Relaxed point defects in Y3CaInZnSe8 (Pmc21)

Each is one defect in a periodic cell, named by the atoms that it adds and removes. Nearby atoms may have rearranged, and its site needn't be the most stable one. Unless it was free, the lattice is the bulk crystal's, which may come from another functional.

Y in place of one Ca atom (Ca7In8Se64Y25Zn8, charge +1), relaxed in r2SCAN+rVV10:
112
Lattice="-8.2815 -13.4015 0 8.2815 -13.4015 0 -8.2815 0 14.1677" pbc="T T T"
Se -4.134 -16.792 1.06
Se 4.132 -16.792 1.06
Se -4.147 -10.084 1.065
Se 4.145 -10.085 1.065
Se -0.002 -23.193 1.311
In -0.001 -19.004 1.329
Se -0.002 -16.487 1.263
In -0.001 -12.315 1.335
Se -0.002 -9.792 1.259
In 0 -5.617 1.339
Se -0.002 -3.094 1.256
In -8.282 -12.337 1.36
Se -6.214 -13.476 2.429
Se -2.067 -13.467 2.417
Se 2.065 -13.467 2.417
Se 6.212 -13.476 2.428
Se -2.065 -6.772 2.417
Se 2.063 -6.774 2.418
Se -2.015 -20.212 2.474
Se 2.012 -20.212 2.475
Y -4.157 -18.395 3.418
Y -4.139 -11.708 3.4
Y 4.136 -11.708 3.4
Y -4.127 -4.994 3.418
Ca -8.283 -15.153 3.842
Ca -0.002 -15.139 3.847
Ca -0.002 -8.446 3.847
Y -0.002 -21.853 3.854
Se -2.156 -23.484 4.743
Se -2.208 -16.811 4.74
Se 2.206 -16.811 4.74
Se -6.127 -10.081 4.743
Se -2.232 -10.101 4.744
Se 2.231 -10.1 4.744
Se -6.078 -16.812 4.751
Se -2.206 -3.411 4.752
Zn -4.135 -22.412 5.84
Se -4.137 -19.988 5.824
Zn -4.141 -15.72 5.829
Se -4.151 -13.281 5.821
Se 4.148 -13.281 5.821
Zn -4.148 -9.011 5.84
Se -4.147 -6.586 5.824
Zn -4.142 -2.318 5.83
Se -0.003 -20.053 6.048
Se -8.283 -13.323 6.066
Se -0.001 -13.308 6.062
Se -0.002 -6.622 6.075
Y -6.153 -18.414 7.084
Y -2.143 -18.394 7.071
Y -10.405 -11.727 7.095
Y -6.16 -11.727 7.094
Y -2.134 -11.706 7.074
Y 2.132 -11.705 7.074
Y -6.141 -4.994 7.071
Y -2.132 -5.012 7.084
Se -4.126 -23.403 8.135
Se -4.141 -16.698 8.139
Se -4.157 -10.002 8.135
Se -4.144 -3.297 8.14
Se -8.282 -16.991 8.341
Se -0.001 -16.997 8.327
Se -8.282 -10.3 8.34
Se -0.001 -10.293 8.333
In -8.283 -21.174 8.425
In -8.282 -14.468 8.421
In 0 -14.467 8.407
In -8.284 -7.784 8.436
Se -6.218 -20.023 9.504
Se -2.065 -20.019 9.486
Se -10.347 -13.319 9.504
Se -6.218 -13.319 9.503
Se -2.067 -13.324 9.492
Se 2.066 -13.324 9.491
Se -6.219 -6.62 9.484
Se -2.065 -6.62 9.505
Y -4.144 -21.791 10.5
Y -12.427 -15.091 10.502
Y -4.137 -15.091 10.503
Y -4.139 -8.39 10.5
Ca -8.282 -18.348 10.926
Ca 0 -11.659 10.914
Ca -8.282 -11.644 10.932
Ca -8.282 -4.945 10.922
Se -6.091 -23.38 11.839
Se -10.484 -16.677 11.832
Se -6.082 -16.676 11.831
Se -2.204 -16.682 11.835
Se -10.495 -9.982 11.834
Se -6.072 -9.981 11.834
Se -2.194 -9.98 11.839
Se -6.08 -3.28 11.835
Se -4.15 -20.196 12.921
Zn -12.419 -17.763 12.914
Zn -4.148 -17.762 12.914
Se -12.427 -13.5 12.915
Se -4.138 -13.5 12.915
Zn -12.431 -11.068 12.92
Zn -4.136 -11.069 12.92
Se -4.133 -6.795 12.921
Se -8.282 -20.174 13.171
Se -8.282 -13.471 13.16
Se -0.001 -13.455 13.171
Se -8.282 -6.77 13.158
Y -10.424 -21.79 14.157
Y -6.141 -21.789 14.158
Y -14.432 -15.087 14.163
Y -10.416 -15.079 14.156
Y -6.149 -15.08 14.157
Y -2.133 -15.087 14.162
Y -10.415 -8.381 14.16
Y -6.15 -8.382 14.161

Ca in place of one Y atom (Ca9In8Se64Y23Zn8, charge -1), relaxed in r2SCAN+rVV10:
112
Lattice="-8.2815 -13.4015 0 8.2815 -13.4015 0 -8.2815 0 14.1677" pbc="T T T"
Se -4.141 -10.091 1.05
Se -4.141 -16.759 1.079
Se 4.14 -16.785 1.056
Se 4.141 -10.083 1.08
Se 0.005 -23.197 1.266
In -0.007 -19.031 1.329
Se -0.004 -16.506 1.251
In -8.284 -12.317 1.324
In 0.003 -12.317 1.324
Se -0.007 -9.795 1.267
In 0.008 -5.629 1.329
Se 0.001 -3.104 1.251
Se -2.057 -20.176 2.422
Se 2.067 -20.169 2.41
Se -6.222 -13.47 2.41
Se -2.06 -13.47 2.409
Se 2.062 -13.471 2.413
Se 6.219 -13.471 2.413
Se -2.067 -6.767 2.409
Se 2.057 -6.776 2.425
Y -4.141 -18.42 3.403
Y -4.141 -11.706 3.403
Y 4.14 -11.698 3.41
Y -4.141 -5.002 3.42
Ca -0.002 -21.842 3.836
Ca -8.283 -15.149 3.833
Ca 0 -15.149 3.832
Ca 0 -8.441 3.837
Se -2.202 -23.515 4.75
Se -6.076 -16.816 4.738
Se -2.206 -16.816 4.739
Se 2.201 -16.814 4.747
Se -6.086 -10.123 4.715
Se -2.196 -10.123 4.717
Se -2.201 -3.413 4.747
Se 2.202 -10.113 4.75
Zn -4.141 -22.433 5.834
Se -4.141 -20 5.824
Zn -4.141 -15.725 5.822
Se -4.141 -13.296 5.811
Se 4.141 -13.296 5.827
Zn -4.142 -9.052 5.814
Se -4.142 -6.61 5.82
Zn -4.141 -2.33 5.83
Se -0.014 -20.022 6.061
Se -8.287 -13.319 6.054
Se 0.005 -13.319 6.054
Se 0.013 -6.62 6.06
Y -6.148 -18.411 7.069
Y -2.134 -18.41 7.07
Y -10.41 -11.713 7.074
Y -6.141 -11.697 7.065
Y -2.141 -11.697 7.066
Y 2.129 -11.714 7.075
Y -6.155 -5.031 7.085
Y -2.127 -5.031 7.086
Se -4.14 -23.413 8.144
Se -4.141 -16.699 8.134
Se -4.141 -10.036 8.095
Se -4.141 -3.309 8.137
Se -8.274 -16.984 8.323
Se -0.006 -16.984 8.324
Se -8.285 -10.29 8.323
Se 0.005 -10.29 8.323
In -8.289 -21.164 8.422
In -8.274 -14.463 8.403
In -0.007 -14.463 8.403
In -8.276 -7.762 8.422
Se -6.202 -20.022 9.486
Se -2.081 -20.021 9.487
Se -10.344 -13.328 9.495
Se -6.21 -13.323 9.485
Se -2.071 -13.324 9.485
Se 2.062 -13.328 9.495
Se -6.257 -6.589 9.487
Se -2.025 -6.588 9.488
Y -4.141 -21.79 10.495
Y -12.422 -15.103 10.494
Y -4.141 -15.084 10.496
Ca -4.142 -8.388 10.486
Ca -8.283 -18.351 10.905
Ca -8.264 -11.641 10.916
Ca -0.018 -11.641 10.917
Ca -8.28 -4.949 10.906
Se -6.079 -23.384 11.827
Se -10.488 -16.682 11.839
Se -6.078 -16.679 11.828
Se -2.205 -16.679 11.828
Se -10.484 -9.983 11.827
Se -6.075 -3.28 11.839
Se -6.111 -10.034 11.885
Se -2.174 -10.036 11.884
Se -4.141 -20.2 12.91
Zn -12.422 -17.772 12.943
Zn -4.141 -17.765 12.915
Se -12.422 -13.501 12.905
Se -4.141 -13.515 12.918
Zn -12.422 -11.067 12.908
Zn -4.143 -11.061 12.918
Se -4.141 -6.781 12.976
Se -8.273 -20.166 13.146
Se -8.284 -13.473 13.146
Se 0.002 -13.473 13.146
Se -8.288 -6.765 13.147
Y -10.422 -21.798 14.123
Y -6.141 -8.397 14.126
Y -6.156 -21.786 14.156
Y -14.436 -15.081 14.157
Y -10.41 -15.081 14.157
Y -6.156 -15.083 14.157
Y -2.126 -15.082 14.157
Y -10.407 -8.384 14.155
